Relaxed structures: R-3m Ca2AsI(10-14) on P4mm BaTiO3(100)

2 cells of Ca2AsI(10-14) on 5 of BaTiO3(100), with [1-210] along [02-1]; the film is strained by +2.2% and +0.2% in the plane and −0.4% along its normal. The learned potential PET-MAD placed the film on the substrate, for up to three pairs of terminations. DFT then relaxed up to 6 Å on each side of the interface, with the rest of the substrate held and the rest of the film rigid, and the same atoms of each slab alone.

The interface (12 As, 25 Ba, 24 Ca, 12 I, 75 O and 25 Ti atoms), relaxed in r2SCAN+rVV10:
173
Lattice="-7.9523 4.0379 0 -3.9762 -8.0758 0 0 0 50.4" pbc="T T F"
O -5.971 -6.108 7.02
O -9.947 -2.07 7.02
O -5.971 -2.07 7.02
O -1.995 -2.07 7.02
O -5.971 1.968 7.02
Ba -3.967 -8.055 7.066
Ba -7.943 -4.018 7.066
Ba -3.967 -4.018 7.066
Ba -7.943 0.02 7.066
Ba -3.966 0.02 7.066
O -3.985 -6.096 8.931
Ti -5.949 -6.001 8.914
O -9.943 -4.107 8.923
O -5.966 -4.107 8.923
O -7.961 -2.058 8.931
O -3.985 -2.058 8.931
Ti -9.925 -1.964 8.914
Ti -5.949 -1.964 8.914
Ti -1.972 -1.964 8.914
O -9.943 -0.069 8.923
O -5.966 -0.069 8.923
O -1.99 -0.069 8.923
O -7.961 1.98 8.931
O -3.985 1.98 8.931
Ti -5.949 2.074 8.914
Ba -3.973 -8.062 10.971
O -5.966 -6.103 10.961
Ba -7.949 -4.024 10.971
Ba -3.973 -4.024 10.971
O -9.943 -2.065 10.961
O -5.966 -2.065 10.961
O -1.99 -2.065 10.961
Ba -7.949 0.014 10.971
Ba -3.973 0.014 10.971
O -5.966 1.973 10.961
O -3.976 -6.101 12.931
Ti -5.964 -5.989 12.931
O -9.94 -4.123 12.931
O -5.964 -4.123 12.931
O -7.952 -2.064 12.931
O -3.976 -2.063 12.931
Ti -9.94 -1.951 12.931
Ti -5.964 -1.951 12.931
Ti -1.988 -1.951 12.931
O -9.94 -0.085 12.931
O -5.964 -0.085 12.931
O -1.988 -0.085 12.931
O -7.952 1.974 12.931
O -3.976 1.974 12.931
Ti -5.964 2.087 12.931
Ba -3.976 -8.063 14.919
O -5.964 -6.101 14.919
Ba -7.952 -4.025 14.919
Ba -3.976 -4.025 14.919
O -9.94 -2.064 14.919
O -5.964 -2.063 14.919
O -1.988 -2.063 14.919
Ba -7.952 0.013 14.919
Ba -3.976 0.013 14.919
O -5.964 1.974 14.919
O -3.976 -6.101 16.907
Ti -5.964 -5.989 16.907
O -9.94 -4.123 16.907
O -5.964 -4.123 16.907
O -7.952 -2.064 16.907
O -3.976 -2.063 16.907
Ti -9.94 -1.951 16.907
Ti -5.964 -1.951 16.907
Ti -1.988 -1.951 16.907
O -9.94 -0.085 16.907
O -5.964 -0.085 16.907
O -1.988 -0.085 16.907
O -7.952 1.974 16.907
O -3.976 1.974 16.907
Ti -5.964 2.087 16.907
Ba -3.976 -8.063 18.895
O -5.964 -6.101 18.895
Ba -7.952 -4.025 18.895
Ba -3.976 -4.025 18.895
O -9.94 -2.064 18.895
O -5.964 -2.063 18.895
O -1.988 -2.063 18.895
Ba -7.952 0.013 18.895
Ba -3.976 0.013 18.895
O -5.964 1.974 18.895
Ti -5.954 -2.003 20.73
O -4.04 -6.072 20.864
Ti -5.91 -5.986 20.86
O -9.94 -4.159 20.911
O -6.019 -4.102 20.922
O -4.079 -2.124 20.931
Ti -1.864 -1.971 20.871
Ti -9.893 -1.91 20.943
O -6 -0.17 20.937
O -1.998 -0.076 20.884
O -9.929 -0.03 20.897
O -4.011 1.942 20.907
O -7.986 1.974 20.896
Ti -5.897 2.106 20.9
O -7.926 -2.096 20.957
O -10.006 -2.051 22.724
Ba -3.975 -0.1 22.761
O -5.917 -6.005 22.9
O -2.048 -1.972 22.867
O -6.029 1.882 22.871
Ba -4.016 -4.026 22.953
Ba -11.753 -3.945 23.058
Ba -7.943 -0.223 23.119
Ba -7.958 -3.884 23.183
O -5.877 -2.098 23.672
O -4.03 1.631 24.612
Ti -6.121 -6.24 24.723
O -2.124 -3.829 24.692
Ti -1.812 -1.912 24.702
O -1.846 -0.03 24.822
O -7.972 1.908 24.777
Ti -5.903 1.859 24.756
O -4.046 -5.945 25.204
O -9.794 -4.547 25.233
O -8.566 -2.104 25.191
O -3.688 -1.77 25.528
Ti -5.504 -1.673 25.46
Ti -10.184 -1.378 25.549
O -6.386 -4.666 25.591
O -6.122 0.066 25.583
Ca -8.292 -3.717 26.76
Ca -4.944 -5.163 27.379
As -5.948 -2.431 27.83
Ca -7.194 0.198 27.829
As -10.047 -0.734 27.88
I -8.083 3.393 27.912
Ca -3.127 -1.837 27.979
I -3.904 1.402 28.016
Ca -5.971 -2.39 30.719
Ca -9.907 -0.433 30.748
I -5.072 -5.709 30.902
I -9.043 -3.729 30.944
As -3.118 -1.765 30.902
As -7.088 0.292 30.853
Ca -4.241 0.985 31.12
Ca -8.209 3.008 31.072
Ca -3.007 -1.52 33.772
Ca -6.983 0.499 33.772
I -6.135 -2.853 33.994
I -10.111 -0.834 33.994
As -4.147 1.186 33.995
As -8.123 3.205 33.995
Ca -5.287 -6.201 34.216
Ca -9.263 -4.182 34.216
Ca -4.049 1.412 36.889
Ca -8.025 3.431 36.889
As -5.188 -5.977 37.111
As -9.165 -3.958 37.111
I -3.2 -1.94 37.111
I -7.176 0.079 37.111
Ca -6.329 -3.269 37.333
Ca -10.305 -1.25 37.333
Ca -5.094 -5.761 40.024
Ca -9.07 -3.742 40.024
As -6.23 -3.056 40.214
As -10.206 -1.037 40.214
I -4.238 0.983 40.163
I -8.214 3.002 40.163
Ca -3.388 -2.366 40.423
Ca -7.364 -0.347 40.423
Ca -6.112 -2.812 43.089
Ca -10.088 -0.793 43.089
As -3.273 -2.122 43.327
As -7.249 -0.103 43.327
Ca -4.455 0.486 43.342
Ca -8.431 2.505 43.342
I -5.298 -6.236 43.383
I -9.274 -4.217 43.383

The strained slab of R-3m Ca2AsI(10-14) alone (12 As, 24 Ca and 12 I atoms), relaxed in r2SCAN+rVV10:
48
Lattice="-7.9523 4.0379 0 -3.9762 -8.0758 0 0 0 28.8" pbc="T T F"
Ca -4.878 -5.267 6.608
Ca -8.854 -3.251 6.611
As -6.058 -2.661 6.623
As -10.037 -0.642 6.623
I -4.044 1.455 6.577
I -8.021 3.47 6.575
Ca -3.216 -1.974 6.862
Ca -7.196 0.044 6.863
Ca -5.94 -2.414 9.526
Ca -9.916 -0.395 9.527
As -3.103 -1.726 9.736
As -7.078 0.297 9.736
I -5.101 -5.766 9.784
I -9.077 -3.741 9.786
Ca -4.24 0.98 9.92
Ca -8.218 3.003 9.92
Ca -3.005 -1.506 12.614
Ca -6.981 0.513 12.614
I -6.132 -2.84 12.836
I -10.108 -0.821 12.836
As -4.144 1.199 12.837
As -8.12 3.218 12.837
Ca -5.284 -6.187 13.058
Ca -9.26 -4.168 13.058
Ca -4.046 1.425 15.731
Ca -8.022 3.444 15.731
As -5.186 -5.964 15.954
As -9.162 -3.945 15.954
I -3.197 -1.927 15.953
I -7.173 0.092 15.953
Ca -6.326 -3.256 16.175
Ca -10.302 -1.237 16.175
Ca -5.091 -5.748 18.866
Ca -9.067 -3.729 18.866
I -4.235 0.996 19.005
I -8.211 3.015 19.005
As -6.227 -3.043 19.056
As -10.203 -1.024 19.056
Ca -3.385 -2.352 19.265
Ca -7.362 -0.333 19.265
Ca -6.11 -2.798 21.931
Ca -10.086 -0.779 21.931
I -5.295 -6.223 22.225
I -9.271 -4.204 22.225
As -3.271 -2.109 22.169
As -7.247 -0.09 22.169
Ca -4.452 0.499 22.184
Ca -8.428 2.518 22.184

The interface (12 As, 25 Ba, 24 Ca, 12 I, 75 O and 25 Ti atoms), relaxed in r2SCAN+rVV10:
173
Lattice="-7.9523 4.0379 0 -3.9762 -8.0758 0 0 0 50.4" pbc="T T F"
O -3.88 -6.147 6.779
O -9.894 -4.188 6.801
O -5.917 -4.189 6.801
O -7.856 -2.109 6.779
O -3.88 -2.109 6.779
O -9.893 -0.151 6.801
O -5.917 -0.151 6.801
O -1.941 -0.151 6.801
O -7.856 1.929 6.779
O -3.88 1.929 6.779
Ti -6.04 -5.98 6.911
Ti -10.016 -1.942 6.911
Ti -6.04 -1.942 6.911
Ti -2.064 -1.942 6.911
Ti -6.04 2.096 6.911
Ba -7.971 -4.029 8.712
Ba -3.995 -4.029 8.712
Ba -7.971 0.009 8.712
Ba -3.995 0.009 8.712
Ba -0.019 0.009 8.712
O -5.942 -6.109 8.791
O -9.918 -2.072 8.791
O -5.942 -2.072 8.791
O -1.966 -2.072 8.791
O -5.942 1.966 8.791
O -3.928 -6.114 10.779
Ti -6.033 -5.975 10.796
O -9.921 -4.141 10.781
O -5.945 -4.141 10.781
O -7.904 -2.076 10.779
O -3.928 -2.076 10.779
Ti -10.009 -1.937 10.796
Ti -6.033 -1.937 10.796
Ti -2.057 -1.937 10.796
O -9.921 -0.103 10.781
O -5.945 -0.103 10.781
O -1.969 -0.103 10.781
O -7.904 1.962 10.779
O -3.928 1.962 10.779
Ti -6.033 2.101 10.796
Ba -3.976 -8.063 12.765
O -5.964 -6.101 12.765
Ba -7.952 -4.025 12.765
Ba -3.976 -4.025 12.765
O -9.94 -2.064 12.765
O -5.964 -2.063 12.765
O -1.988 -2.063 12.765
Ba -7.952 0.013 12.765
Ba -3.976 0.013 12.765
O -5.964 1.974 12.765
O -3.976 -6.101 14.753
Ti -5.964 -5.989 14.753
O -9.94 -4.123 14.753
O -5.964 -4.123 14.753
O -7.952 -2.064 14.753
O -3.976 -2.063 14.753
Ti -9.94 -1.951 14.753
Ti -5.964 -1.951 14.753
Ti -1.988 -1.951 14.753
O -9.94 -0.085 14.753
O -5.964 -0.085 14.753
O -1.988 -0.085 14.753
O -7.952 1.974 14.753
O -3.976 1.974 14.753
Ti -5.964 2.087 14.753
Ba -3.976 -8.063 16.741
O -5.964 -6.101 16.741
Ba -7.952 -4.025 16.741
Ba -3.976 -4.025 16.741
O -9.94 -2.064 16.741
O -5.964 -2.063 16.741
O -1.988 -2.063 16.741
Ba -7.952 0.013 16.741
Ba -3.976 0.013 16.741
O -5.964 1.974 16.741
O -3.976 -6.101 18.729
Ti -5.964 -5.989 18.729
O -9.94 -4.123 18.729
O -5.964 -4.123 18.729
O -7.952 -2.064 18.729
O -3.976 -2.063 18.729
Ti -9.94 -1.951 18.729
Ti -5.964 -1.951 18.729
Ti -1.988 -1.951 18.729
O -9.94 -0.085 18.729
O -5.964 -0.085 18.729
O -1.988 -0.085 18.729
O -7.952 1.974 18.729
O -3.976 1.974 18.729
Ti -5.964 2.087 18.729
Ba -3.982 -8.06 20.711
O -5.943 -6.096 20.68
Ba -7.987 -4.054 20.705
Ba -3.956 -4.062 20.709
O -9.912 -2.056 20.745
O -5.975 -2.066 20.745
O -2.008 -2.077 20.677
Ba -7.969 0.047 20.701
Ba -3.958 0.026 20.703
O -5.962 1.971 20.682
Ti -5.976 -2.027 22.586
O -9.912 -0.075 22.712
O -1.989 -0.065 22.708
O -7.936 1.991 22.685
O -3.98 1.986 22.658
O -3.921 -6.096 22.787
Ti -6.047 -6.03 22.768
O -9.94 -4.065 22.783
O -5.955 -4.078 22.752
O -7.891 -2.073 22.824
O -4.008 -2.069 22.774
Ti -1.981 -1.964 22.774
Ti -9.965 -1.937 22.784
O -5.95 -0.153 22.787
Ti -5.982 2.129 22.775
O -6.05 -6.162 24.572
O -1.934 -2.086 24.59
Ba -7.851 0.036 24.594
O -5.945 1.959 24.59
Ba -4.038 -7.988 24.706
Ba -7.955 -4.043 24.717
Ba -4.036 -4.031 24.654
Ba -4.043 -0.081 24.685
O -9.889 -1.907 24.811
O -5.885 -2.191 25.323
Ca -9.792 -1.453 27.099
Ca -5.854 -2.711 27.48
As -4.546 -5.628 27.841
I -2.657 -1.462 27.942
As -8.573 -3.785 27.979
I -6.714 0.464 28.011
Ca -7.299 -6.325 28.36
Ca -7.444 3.731 28.458
Ca -4.582 -5.723 30.855
Ca -8.597 -3.744 30.918
I -5.501 -2.428 31.072
I -9.468 -0.413 31.153
As -3.474 1.618 31.175
As -7.477 3.643 31.213
Ca -2.378 -1.116 31.376
Ca -6.342 0.903 31.381
Ca -3.599 1.385 34.04
Ca -7.575 3.403 34.04
I -4.448 -5.358 34.262
I -8.424 -3.339 34.262
As -2.46 -1.321 34.263
As -6.436 0.698 34.263
Ca -5.296 -2.01 34.484
Ca -9.272 0.009 34.484
Ca -2.558 -1.547 37.157
Ca -6.534 0.472 37.157
I -7.383 -6.271 37.379
I -11.359 -4.252 37.379
As -5.394 -2.234 37.38
As -9.37 -0.215 37.38
Ca -4.254 -4.942 37.601
Ca -8.23 -2.923 37.601
Ca -5.489 -2.45 40.292
Ca -9.465 -0.431 40.292
I -2.369 -1.118 40.431
I -6.345 0.901 40.431
As -4.353 -5.155 40.482
As -8.329 -3.136 40.482
Ca -7.194 -5.845 40.691
Ca -11.171 -3.826 40.691
Ca -4.471 -5.399 43.357
Ca -8.447 -3.38 43.357
As -7.31 -6.089 43.595
As -11.286 -4.07 43.595
Ca -2.152 -0.621 43.61
Ca -6.128 1.398 43.61
I -5.285 -1.975 43.651
I -9.261 0.044 43.651
